Relaxed surfaces of Fe2Ge3O8 (C2/m)

Miller indices refer to the conventional cell with roughly a = 10.3 Å, b = 5.8 Å, c = 5.0 Å, beta = 103.9°. A slab's termination, or an adsorbate's site, needn't be the most stable one. Unless it was free, the lattice is the bulk crystal's, which may come from another functional.

A (100) slab with CO added as an adsorbate (CFe8Ge12O33, net moment 0.3 μB), relaxed in r2SCAN with the first 28 atoms held:
54
Lattice="5.7187 0 0 0 9.8074 0 0 0 23.1979" pbc="T T F"
Fe 0 1.108 6.359
Fe 0 6.012 6.359
O 0 4.173 6.83
O 0 9.077 6.83
O 1.569 1.995 6.865
O 4.15 1.995 6.865
O 2.859 4.397 6.94
O 1.569 6.898 6.865
O 4.15 6.898 6.865
O 2.859 9.301 6.94
Ge 2.859 1.103 7.876
Ge 1.405 3.549 7.917
Ge 4.314 3.549 7.917
Ge 2.859 6.007 7.876
Ge 1.405 8.453 7.917
Ge 4.314 8.453 7.917
O 2.859 2.704 8.887
O 0 2.869 8.941
O 2.859 7.608 8.887
O 0 7.773 8.941
O 1.563 0.211 8.986
O 4.156 0.211 8.986
O 1.563 5.115 8.986
O 4.156 5.115 8.986
Fe 0 1.222 9.996
Fe 0 6.126 9.996
Fe 2.859 4.8 10.702
Fe 2.859 9.703 10.702
O 4.433 0.908 11.65
O 1.287 0.908 11.65
O 2.86 3.16 11.728
O 1.297 5.807 11.687
O 4.423 5.807 11.687
O 2.86 8.038 11.698
O 0.001 3.311 11.799
O 0.001 8.215 11.778
Ge 0.001 0.011 12.804
Ge 1.468 2.449 12.772
Ge 4.252 2.449 12.772
Ge 0.001 4.905 12.813
Ge 1.459 7.392 12.758
Ge 4.262 7.393 12.758
O 0.001 1.617 13.725
O 0.001 6.533 13.729
O 2.86 1.766 13.781
O 1.298 4.018 13.817
O 4.422 4.018 13.816
O 2.86 6.76 13.84
O 1.334 8.964 13.758
O 4.386 8.964 13.757
Fe 2.86 4.92 14.318
Fe 2.861 9.729 14.675
C 2.863 0.137 16.533
O 2.866 0.28 17.668

A (100) slab with CO added as an adsorbate (CFe8Ge12O33), relaxed in HSE06+D4 with the first 28 atoms held:
54
Lattice="5.7187 0 0 0 9.8074 0 0 0 23.1979" pbc="T T F"
Fe 0 1.108 6.359
Fe 0 6.012 6.359
O 0 4.173 6.83
O 0 9.077 6.83
O 1.569 1.995 6.865
O 4.15 1.995 6.865
O 2.859 4.397 6.94
O 1.569 6.898 6.865
O 4.15 6.898 6.865
O 2.859 9.301 6.94
Ge 2.859 1.103 7.876
Ge 1.405 3.549 7.917
Ge 4.314 3.549 7.917
Ge 2.859 6.007 7.876
Ge 1.405 8.453 7.917
Ge 4.314 8.453 7.917
O 2.859 2.704 8.887
O 0 2.869 8.941
O 2.859 7.608 8.887
O 0 7.773 8.941
O 1.563 0.211 8.986
O 4.156 0.211 8.986
O 1.563 5.115 8.986
O 4.156 5.115 8.986
Fe 0 1.222 9.996
Fe 0 6.126 9.996
Fe 2.859 4.8 10.702
Fe 2.859 9.703 10.702
O 1.286 0.9 11.687
O 4.433 0.9 11.687
O 1.293 5.801 11.716
O 4.426 5.801 11.716
O 2.859 8.029 11.733
O 2.859 3.143 11.75
O 0 3.303 11.811
O 0 8.211 11.798
Ge 0 0.017 12.785
Ge 1.465 2.447 12.766
Ge 4.254 2.447 12.766
Ge 0 4.898 12.812
Ge 1.455 7.372 12.751
Ge 4.264 7.372 12.751
O 0 1.609 13.732
O 0 6.528 13.733
O 2.859 1.776 13.799
O 1.291 4.007 13.815
O 4.428 4.007 13.815
O 1.309 8.948 13.771
O 4.41 8.948 13.771
O 2.859 6.768 13.853
Fe 2.859 4.914 14.292
Fe 2.859 9.702 14.535
C 2.861 0.256 16.493
O 2.863 0.482 17.595
